Relaxed surfaces of SrAl2Sb2O7 (R32)

Miller indices refer to the conventional cell with roughly a = 5.4 Å, c = 23.8 Å. A slab's termination, or an adsorbate's site, needn't be the most stable one. Unless it was free, the lattice is the bulk crystal's, which may come from another functional.

A (11-20) slab (12 Al, 42 O, 12 Sb and 6 Sr atoms), relaxed in r2SCAN+rVV10 with the first 30 atoms held:
72
Lattice="8.3183 0 0 -3.4273 8.5896 0 0 0 31.4088" pbc="T T F"
O 6.213 1.082 13.039
O 0.784 2.229 13.03
O 4.106 6.361 13.03
O -1.322 7.508 13.039
O 5.163 3.714 13.452
O -0.272 4.876 13.452
Sr 0 0 14.064
Sb 4.752 1.896 14.064
Al 0.849 3.658 14.064
O 2.445 4.295 14.064
Al 4.042 4.932 14.064
Sb 0.139 6.693 14.064
O 5.82 2.066 15.7
O 0.392 3.213 15.709
O 4.499 5.377 15.709
O -0.929 6.524 15.7
O 1.442 0.581 16.122
O 3.449 8.008 16.122
O 4.159 0 16.733
Al 5.755 0.637 16.733
Sb 1.852 2.399 16.733
Sr -1.714 4.295 16.733
Sb 3.039 6.191 16.733
Al -0.865 7.953 16.733
O 6.213 1.082 18.379
O 0.784 2.229 18.369
O 4.106 6.361 18.369
O -1.322 7.508 18.379
O 5.163 3.714 18.791
O -0.272 4.876 18.791
O -0.116 2.286 8.187
O 5.007 6.303 8.187
Sb 6.207 2.052 8.265
O 5.347 3.704 8.33
O -0.456 4.886 8.33
Sb -1.316 6.538 8.265
O 2.445 4.295 8.44
Al 0.808 3.769 8.756
Al 4.083 4.821 8.756
Sr 0 0 9.26
O 6.237 1.876 10.251
O -1.346 6.714 10.251
O 0.641 3.513 10.521
O 4.25 5.076 10.521
O 1.52 0.736 10.861
O 3.371 7.854 10.861
O 4.159 0 11.377
Al 5.761 0.597 11.375
Sr -1.714 4.295 11.382
Al -0.87 7.993 11.375
Sb 1.992 2.523 11.508
Sb 2.899 6.067 11.508
Sr 0 0 19.32
Sb 4.62 1.87 19.258
Sb 0.271 6.719 19.258
Al 0.881 3.617 19.444
O 2.445 4.295 19.45
Al 4.01 4.973 19.444
O 5.494 2.038 20.965
O 0.293 3.087 21.017
O 4.597 5.503 21.017
O -0.603 6.552 20.965
O 1.456 0.578 21.378
Sr -1.714 4.295 21.394
O 3.435 8.012 21.378
Al 5.755 0.672 22.077
Al -0.864 7.918 22.077
O 4.159 0 22.447
Sb 0.67 1.926 22.58
Sb 4.221 6.663 22.58
O 7.095 1.543 22.963
O -2.204 7.047 22.963
